Relaxed surfaces of LaRu2Th (Pmmn)

Miller indices refer to the conventional cell with roughly a = 3.9 Å, b = 4.0 Å, c = 12.1 Å. A slab's termination, or an adsorbate's site, needn't be the most stable one. Unless it was free, the lattice is the bulk crystal's, which may come from another functional.

A (001) slab (2 La, 4 Ru and 2 Th atoms), relaxed in r2SCAN:
8
Lattice="3.869 0 0 0 3.9082 0 0 0 24.8433" pbc="T T F"
La 2.902 2.931 7.806
Ru 0.967 0.977 8.56
Ru 0.967 2.931 10.569
Th 2.902 0.977 11.08
Th 0.967 2.931 13.764
Ru 2.902 0.977 14.274
Ru 2.902 2.931 16.283
La 0.967 0.977 17.037

A (111) slab (8 La, 16 Ru and 8 Th atoms), relaxed in r2SCAN:
32
Lattice="5.4994 0 0 2.7219 12.2914 0 0 0 24.6225" pbc="T T F"
La 2.622 9.698 7.693
Ru 4.03 3.62 8.042
Th 1.496 4.023 7.996
Ru 4.835 8.927 8.078
La 2.543 0.556 8.43
Ru 0.377 1.54 8.396
Th 4.109 6.39 8.516
Ru 6.834 6.859 8.763
Ru 2.903 8.771 10.233
Ru 1.418 2.714 10.693
Th 4.163 3.319 10.708
La 5.497 9.4 10.722
La 8.145 12.077 11.12
Ru 2.945 0.421 11.302
Th 1.427 5.942 11.266
Ru 4.146 6.419 11.458
Ru 4.241 2.182 13.164
Ru 5.443 8.18 13.32
Th 1.461 2.659 13.357
La 2.964 8.816 13.502
Th 4.225 5.282 13.914
Ru 1.47 5.887 13.929
La 5.613 11.492 13.901
Ru 2.708 12.122 14.39
Ru 1.553 1.742 15.86
Th 4.279 2.211 16.106
Ru 2.511 7.061 16.226
La 5.845 8.045 16.192
Ru 6.275 11.965 16.544
Th 1.393 4.578 16.627
Ru 4.358 4.981 16.58
La 2.988 11.194 16.929

A (112) slab (10 La, 20 Ru and 10 Th atoms), relaxed in r2SCAN with the first 16 atoms held:
40
Lattice="5.4994 0 0 -0.0555 13.1817 0 0 0 27.1701" pbc="T T F"
Ru 2.791 7.252 11.456
Th 1.43 4.364 11.644
La 0.042 7.905 11.756
Ru 4.18 4.822 11.854
Ru 4.208 0.331 12.818
La 2.791 10.429 12.915
Th 1.458 0.788 13.028
Ru 0.042 11.083 13.215
Ru 0.069 6.105 13.955
Th 4.208 3.217 14.143
La 2.819 6.758 14.255
Ru 1.458 3.674 14.352
Ru 1.43 12.366 15.317
La 0.069 9.282 15.414
Th 4.18 12.823 15.526
Ru 2.819 9.935 15.714
La 2.578 0.106 7.752
Ru 0.4 1.087 7.931
Ru 3.986 3.044 7.979
Th 1.43 3.504 7.975
Th 4.041 5.522 9.043
La 2.633 8.954 9.04
Ru 4.82 8.102 9.124
Ru 1.308 5.91 9.313
La 5.255 11.623 10.245
Ru 1.429 1.426 10.415
Th 4.182 2.041 10.548
Ru 2.921 12.255 10.464
Th 1.483 1.965 16.622
Ru 2.689 4.932 16.707
Ru 4.237 2.579 16.755
La 0.355 5.564 16.925
Ru 4.302 11.277 17.858
Ru 0.791 9.085 18.046
La 2.977 8.234 18.13
Th 1.569 11.666 18.127
Th 4.235 0.502 19.195
Ru 1.68 0.961 19.191
Ru 5.266 2.919 19.239
La 3.088 3.899 19.418

A (132) slab (18 La, 36 Ru and 18 Th atoms), relaxed in r2SCAN with the first 26 atoms held:
72
Lattice="12.2472 0 0 -4.9138 12.2318 0 0 0 26.0563" pbc="T T F"
Ru 8.599 6.796 10.981
Ru 11.056 2.944 11.448
La 9.223 0.114 11.495
Th 4.933 3.436 11.549
Ru 3.099 0.818 11.64
Ru 0.642 8.672 11.998
Th -1.191 6.054 12.089
La 6.766 9.377 12.143
Ru 4.933 6.547 12.19
Ru 7.389 2.694 12.657
La 0.642 12.096 12.704
Ru 11.68 0.569 12.849
Th 1.266 3.187 12.758
Ru -3.024 8.423 13.207
Th 7.389 5.805 13.298
Ru 1.266 6.297 13.399
La 3.099 9.127 13.352
Ru 3.723 2.445 13.866
La -3.024 11.847 13.913
Th 9.846 2.938 13.968
Ru 8.013 0.319 14.058
Ru 5.556 8.174 14.416
Th 3.723 5.556 14.507
Ru -2.401 6.048 14.609
La -0.568 8.878 14.562
Ru 0.056 2.196 15.075
Ru 2.195 2.301 7.71
Th 3.32 4.533 7.938
La 8.014 1.397 7.977
Th -0.419 3.024 7.96
Ru 8.2 5.288 8.428
La 6.096 10.199 8.458
Th -2.058 6.738 8.567
Ru 3.472 6.863 8.565
La 4.278 0.987 8.976
Ru 6.039 3.655 9.145
Ru 10.585 1.27 9.249
Th 5.982 6.49 9.582
Ru 0.095 7.249 9.58
Ru 7.74 9.084 9.557
La 2.14 9.759 9.648
Ru 0.093 4.616 9.915
Ru 6.786 1.023 10.07
Ru 2.193 3.237 10.246
La 0.826 0.412 10.288
Th 8.687 3.739 10.467
Ru 4.277 8.926 10.483
Th 2.473 6.295 10.99
La -1.69 9.59 11.008
La 5.431 11.633 15.049
Th 6.182 2.697 15.066
Ru 4.378 0.066 15.573
Th -0.032 5.252 15.589
Ru 6.462 5.755 15.81
La 7.83 8.58 15.768
Ru 1.87 7.969 15.987
Ru 8.563 4.376 16.141
La 1.601 11.464 16.408
Ru 8.56 1.743 16.476
Th 2.673 2.502 16.474
Ru -3.999 12.139 16.499
Ru -1.93 7.721 16.807
Ru 2.616 5.336 16.912
La 4.378 8.005 17.081
Ru 5.183 2.129 17.492
Th 10.713 2.254 17.49
Ru 0.456 3.704 17.628
La -2.355 11.024 17.598
Th 5.335 4.458 18.118
Th 9.074 5.968 18.097
La 0.642 7.594 18.08
Ru 6.46 6.691 18.346

A (113) slab (10 La, 20 Ru and 10 Th atoms), relaxed in r2SCAN with the first 16 atoms held:
40
Lattice="5.4994 0 0 2.6665 14.545 0 0 0 27.6532" pbc="T T F"
Th 4.152 4.475 12.32
La 2.736 11.79 12.349
Ru 1.403 4.889 12.605
Ru 5.513 7.352 12.631
Ru 1.43 0.3 12.783
Ru 5.485 12.383 12.757
La 2.764 7.944 13.039
Th 4.18 0.714 13.069
Th 1.43 2.916 14.585
La 5.513 10.231 14.614
Ru 4.18 3.33 14.87
Ru 2.791 5.792 14.896
Ru 2.764 10.823 15.022
Ru 6.874 13.286 15.048
La 5.541 6.385 15.304
Th 4.125 13.7 15.333
La 5.277 0.991 7.753
Ru 3.122 1.927 8.066
Ru 1.219 3.845 8.418
Th 4.232 4.31 8.539
Th 1.317 6.122 9.965
La 5.168 13.583 10.002
Ru 4.115 6.444 10.287
Ru 2.904 14.204 10.328
Ru 2.26 8.655 10.411
Ru 4.125 1.885 10.6
La 5.589 9.479 10.592
Th 1.419 2.461 10.823
Th 4.192 1.169 16.83
Ru 1.485 1.745 17.053
La 2.688 8.696 17.062
Ru 6.017 9.52 17.242
Ru 5.373 3.971 17.325
Ru 4.162 11.731 17.366
La 3.109 4.592 17.651
Th 6.96 12.053 17.688
Th 4.045 13.865 19.114
Ru 7.057 14.33 19.236
Ru 2.489 1.703 19.587
La 5.833 2.639 19.901

A (203) slab (12 La, 24 Ru and 12 Th atoms), relaxed in r2SCAN:
48
Lattice="3.9082 0 0 0 26.6232 0 0 0 27.2511" pbc="T T F"
Ru 2.931 2.492 8.244
La 2.931 9.855 8.208
Th 2.931 4.938 8.298
Ru 0.977 8.674 9.084
Ru 0.977 3.01 9.573
Ru 2.931 6.969 9.709
Th 2.931 16.813 9.719
La 0.977 26.278 9.855
Ru 2.931 13.443 10.018
La 2.931 22.066 10.471
La 0.977 11.956 10.782
Ru 0.977 15.233 10.764
Ru 2.931 18.961 11.061
Th 0.977 5.745 11.344
Th 2.931 2.449 11.518
Ru 2.931 25.697 11.535
Ru 0.977 21.006 11.773
La 2.931 8.906 12.163
Th 0.977 17.838 12.579
Ru 0.977 0.917 12.736
Th 2.931 14.477 12.752
Ru 2.931 5.189 13.199
Ru 2.931 11.005 13.201
La 0.977 24.087 13.176
Ru 0.977 7.185 14.05
Ru 0.977 13.001 14.052
La 2.931 20.726 14.075
Th 0.977 3.712 14.499
Ru 2.931 17.272 14.515
Th 2.931 0.351 14.672
La 0.977 9.284 15.088
Ru 2.931 23.807 15.479
Th 0.977 15.741 15.733
Ru 0.977 19.116 15.716
Th 2.931 12.444 15.907
Ru 0.977 25.852 16.19
Ru 2.931 2.956 16.487
La 2.931 6.233 16.469
La 0.977 22.747 16.78
Ru 0.977 4.746 17.234
La 2.931 18.534 17.396
Th 0.977 1.376 17.532
Ru 0.977 11.221 17.542
Ru 2.931 15.179 17.678
Ru 2.931 9.515 18.167
La 0.977 8.334 19.043
Th 0.977 13.251 18.953
Ru 0.977 15.697 19.007

A (021) slab (12 La, 24 Ru and 12 Th atoms), relaxed in r2SCAN:
48
Lattice="3.869 0 0 0 24.2765 0 0 0 26.7647" pbc="T T F"
La 0.967 22.56 7.823
Ru 2.902 8.788 7.855
Th 0.967 7.055 8.066
Th 2.902 17.475 8.373
Ru 2.902 19.913 8.451
Ru 0.967 15.781 8.783
Ru 0.967 4.825 8.984
La 2.902 1.941 9.379
La 0.967 10.893 9.495
Ru 2.902 22.606 9.541
Ru 2.902 8.469 10.326
Th 0.967 20.068 10.395
Th 2.902 5.338 10.862
Ru 0.967 2.779 10.965
Ru 0.967 16.987 10.974
La 2.902 14.4 11.076
Ru 2.902 10.942 11.488
La 0.967 23.731 11.67
Ru 2.902 21.003 12.1
Th 0.967 8.317 12.163
Th 2.902 17.787 12.646
Ru 0.967 5.11 12.845
Ru 0.967 15.212 13.047
La 2.902 2.412 13.376
La 0.967 11.928 13.389
Ru 2.902 23.405 13.718
Ru 2.902 9.23 13.92
Th 0.967 20.83 14.118
Th 2.902 6.024 14.602
Ru 0.967 17.614 14.665
La 2.902 14.886 15.095
Ru 0.967 3.398 15.277
La 0.967 24.217 15.689
Ru 2.902 11.561 15.799
Ru 2.902 21.63 15.791
Th 0.967 9.002 15.902
Ru 0.967 5.872 16.439
Th 2.902 18.549 16.369
Ru 0.967 16.011 17.224
La 2.902 3.447 17.27
La 0.967 12.399 17.386
Ru 2.902 9.515 17.781
Ru 2.902 22.836 17.982
Ru 0.967 18.704 18.313
Th 0.967 21.142 18.392
Th 2.902 7.286 18.698
Ru 0.967 5.552 18.91
La 2.902 16.057 18.941

A (213) slab (14 La, 28 Ru and 14 Th atoms), relaxed in r2SCAN with the first 22 atoms held:
56
Lattice="8.7215 0 0 -1.7863 13.0603 0 0 0 27.0415" pbc="T T F"
Ru 0.377 1.001 11.577
Ru 0.342 11.842 11.595
La 5.596 4.898 11.775
La 2.986 2.006 12.086
Ru -0.517 5.903 12.284
Ru 6.454 8.122 12.265
Th 2.951 11.726 12.591
Th 0.342 8.929 12.86
Ru 5.596 1.692 13.167
Ru 5.561 12.533 13.186
La 2.093 5.589 13.365
La 8.205 2.697 13.676
Ru 4.702 6.594 13.874
Ru 2.951 8.813 13.856
Th -0.551 12.417 14.181
Th 5.561 9.619 14.451
Ru 3.844 0.163 14.776
Ru 2.093 2.382 14.758
La 7.312 6.279 14.956
La 4.702 3.387 15.266
Ru -0.551 9.503 15.446
Ru 1.2 7.284 15.464
Th 4.905 9.074 7.888
Ru 5.633 11.349 8.334
La 4.144 3.894 8.588
Ru -0.898 9.853 8.577
La 1.59 0.186 8.856
Ru 4.879 6.994 9.052
Th 1.4 9.997 9.345
Ru 6.884 4.824 9.507
Th 7.658 7.461 9.624
Ru 3.73 0.119 9.802
Ru 3.635 11.151 9.897
La 0.447 4.11 10.047
Ru 2.913 5.167 10.05
La 6.696 1.258 10.486
Ru 1.417 7.304 10.772
Th 6.565 10.925 11.01
Th 3.898 8.249 11.347
Th 6.4 0.036 15.694
Th 1.946 10.42 16.031
Ru 0.16 0.981 16.27
La 3.602 7.028 16.555
Ru 7.385 3.118 16.992
La 1.129 4.175 16.995
Ru 4.877 10.195 17.144
Ru 6.568 8.166 17.24
Th 2.64 0.824 17.418
Ru 3.414 3.462 17.534
Th 7.112 11.348 17.696
Ru 5.419 1.292 17.99
La -0.013 8.1 18.186
La 6.154 4.392 18.454
Ru 0.688 11.493 18.465
Ru 2.879 9.997 18.708
Th 3.607 12.271 19.153

A (110) slab (8 La, 16 Ru and 8 Th atoms), relaxed in r2SCAN with the first 16 atoms held:
32
Lattice="5.4994 0 0 0 11.9799 0 0 0 25.2634" pbc="T T F"
Ru 1.43 4.151 10.57
Th 4.18 4.653 10.57
Th 1.43 7.326 10.57
Ru 4.18 7.829 10.57
La 0.069 1.388 11.944
Ru 2.819 2.108 11.944
Ru 0.069 9.872 11.944
La 2.819 10.592 11.944
Ru 4.208 4.151 13.319
Th 1.458 4.653 13.319
Th 4.208 7.326 13.319
Ru 1.458 7.829 13.319
La 2.847 1.388 14.694
Ru 0.097 2.108 14.694
Ru 2.847 9.872 14.694
La 0.097 10.592 14.694
Th 1.505 4.796 7.772
Th 4.255 7.184 7.772
Ru 4.127 4.366 7.892
Ru 1.378 7.614 7.892
Ru 0.385 2.358 8.791
Ru 3.134 9.622 8.791
La 2.582 1.496 8.979
La 5.331 10.484 8.979
Ru 1.719 4.264 15.969
Ru 4.469 7.715 15.969
Th 4.472 4.793 16.134
Th 1.722 7.187 16.134
Ru 3.736 2.397 17.102
Ru 0.986 9.583 17.102
La 0.41 1.693 17.55
La 3.16 10.287 17.55

A (313) slab (18 La, 36 Ru and 18 Th atoms), relaxed in r2SCAN with the first 24 atoms held:
72
Lattice="12.5892 0 0 -1.189 12.2891 0 0 0 26.992" pbc="T T F"
Th 3.702 6.504 12.132
La 10.046 6.509 12.147
Ru 4.775 0.406 12.279
Ru 6.719 2.459 12.293
Ru 11.325 0.431 12.358
Ru 0.68 2.483 12.371
Th 0.564 8.674 12.519
La 6.809 8.669 12.503
Th 3.702 2.776 13.302
La 10.046 2.78 13.318
Ru 3.586 8.967 13.45
Ru 10.136 8.991 13.528
Ru -0.509 11.044 13.542
Ru 5.53 11.019 13.463
Th 0.564 4.945 13.69
La 6.809 4.941 13.674
Th 2.513 11.336 14.473
La 8.857 11.341 14.488
Ru 3.586 5.238 14.621
Ru 5.53 7.29 14.634
Ru 10.136 5.263 14.699
Ru -0.509 7.315 14.713
La 6.809 1.212 14.845
Th 0.564 1.217 14.86
La 6.667 10.77 7.789
Th 2.351 11.481 7.929
Ru 0.096 11.868 8.585
Ru 2.474 1.936 8.99
La 8.35 7.484 8.952
Th 2.024 7.644 9.084
Ru 4.537 11.742 9.12
Ru 7.519 1.663 9.34
Ru 6.196 9.367 9.605
La 11.375 1.906 9.724
Th 4.901 2.233 9.709
Ru 4.326 7.226 9.702
Ru 0.73 9.741 9.895
La 8.103 3.826 10.036
Th 1.914 4.064 10.082
Ru 11.34 8.048 10.38
Ru 6.894 6.553 10.476
Ru 11.52 3.963 10.798
La 10.224 10.294 10.863
Ru 5.003 4.515 10.971
Ru 0.619 6.114 11.004
Th 3.735 10.103 11.112
Th 1.929 0.267 11.312
La 8.017 0.007 11.424
La 8.838 7.714 15.568
Th 2.337 7.454 15.68
Th -0.658 9.907 15.88
Ru 3.647 1.607 15.988
Ru 11.852 3.206 16.021
La 5.442 9.716 16.128
Ru 5.336 3.758 16.194
Ru 9.961 1.168 16.516
Ru 4.326 11.962 16.611
Th 2.352 3.657 16.91
La 8.753 3.896 16.956
Ru 2.347 10.269 17.097
Ru 12.529 0.495 17.29
Th 11.955 5.488 17.283
La 5.48 5.816 17.268
Ru 9.47 10.644 17.387
Ru 9.337 6.058 17.652
Th 2.242 0.078 17.908
Ru 11.129 8.268 17.872
La 8.505 0.237 18.04
Ru 1.792 5.785 18.002
Ru 2.98 8.142 18.407
Th 0.726 8.529 19.063
La 8.999 9.24 19.203

A (310) slab (28 La, 56 Ru and 28 Th atoms), relaxed in r2SCAN:
112
Lattice="11.9799 0 0 0 12.3464 0 0 0 32.7858" pbc="T T F"
Th 4.923 10.073 7.917
Ru 7.375 10.174 7.971
La 1.463 8.287 8.355
La 10.516 2.19 8.486
Ru 9.649 8.403 8.729
Th 5.42 6.178 8.773
Ru 7.78 6.271 8.868
Ru 2.518 10.328 8.91
Ru 9.44 4.081 9.026
Th 7.229 0.068 9.152
Ru 2.103 2.054 9.179
La 1.497 4.331 9.22
Ru 4.131 0.076 9.361
La 10.52 10.523 9.448
Ru 2.388 6.602 9.905
Ru 4.244 8.446 10.182
Ru 7.823 2.291 10.273
Th 4.703 2.474 10.261
Th 7.385 8.7 10.395
La 10.566 6.77 10.582
Ru 9.87 0.364 10.753
Ru 4.321 4.976 10.989
La 1.313 0.37 11.063
Th 7.381 4.874 11.409
Th 4.664 11.067 11.563
Ru 7.881 11.06 11.715
La 10.602 3.047 11.973
Ru 2.129 3.17 12.026
La 1.451 9.031 12.135
Ru 10.02 9.227 12.334
Th 4.729 7.312 12.595
Ru 7.937 7.252 12.68
Th 7.332 1.202 12.815
Ru 9.944 5.249 12.829
Ru 4.145 1.294 12.895
La 1.455 5.283 12.918
Ru 2.106 11.627 13.151
La 10.629 11.601 13.383
Th 4.656 3.667 13.914
Ru 4.172 9.81 13.934
Th 7.341 9.807 14.004
Ru 7.884 3.61 14.074
Ru 2.127 7.82 14.18
La 10.63 7.9 14.431
La 1.406 1.803 14.665
Ru 9.935 1.791 14.783
Ru 4.102 6.055 14.893
Th 7.353 6.065 15.096
Th 4.662 12.307 15.184
Ru 7.852 12.281 15.236
La 10.634 4.317 15.783
La 1.384 10.357 15.793
Ru 2.119 4.445 16.085
Ru 9.881 10.453 16.051
Th 4.65 8.549 16.303
Ru 7.842 8.492 16.25
Th 7.33 2.437 16.483
Ru 4.138 2.494 16.536
Ru 2.099 0.533 16.735
Ru 9.861 6.54 16.701
La 10.596 0.629 16.993
La 1.346 6.669 17.003
Ru 4.128 11.051 17.55
Th 7.318 11.025 17.602
Th 4.627 4.921 17.69
Ru 7.878 4.931 17.893
Ru 2.045 9.195 18.002
La 10.574 9.183 18.121
La 1.35 3.086 18.355
Ru 9.853 3.165 18.606
Ru 4.096 7.376 18.712
Th 4.639 1.179 18.781
Ru 7.808 1.176 18.852
Th 7.323 7.319 18.872
La 1.351 11.731 19.403
Ru 9.874 11.705 19.635
La 10.525 5.703 19.868
Ru 7.835 9.691 19.891
Ru 2.036 5.737 19.957
Th 4.648 9.783 19.971
Ru 4.043 3.733 20.105
Th 7.251 3.673 20.191
Ru 1.96 1.759 20.452
La 10.529 1.955 20.651
Ru 9.851 7.816 20.759
La 1.378 7.939 20.813
Ru 4.099 12.272 21.071
Th 7.316 12.265 21.223
Th 4.599 6.112 21.376
La 10.667 10.615 21.722
Ru 7.659 6.01 21.797
Ru 2.11 10.622 22.032
La 1.414 4.216 22.204
Th 4.595 2.285 22.391
Th 7.277 8.511 22.525
Ru 4.157 8.695 22.512
Ru 7.736 2.54 22.603
Ru 9.592 4.383 22.881
La 1.46 0.463 23.338
Ru 7.849 10.91 23.425
La 10.483 6.655 23.566
Ru 9.877 8.932 23.607
Th 4.751 10.918 23.634
Ru 2.539 6.905 23.76
Ru 9.462 0.658 23.876
Ru 4.2 4.715 23.918
Th 6.56 4.808 24.013
Ru 2.331 2.583 24.057
La 1.464 8.796 24.3
La 10.517 2.699 24.431
Ru 4.605 0.812 24.815
Th 7.057 0.912 24.868
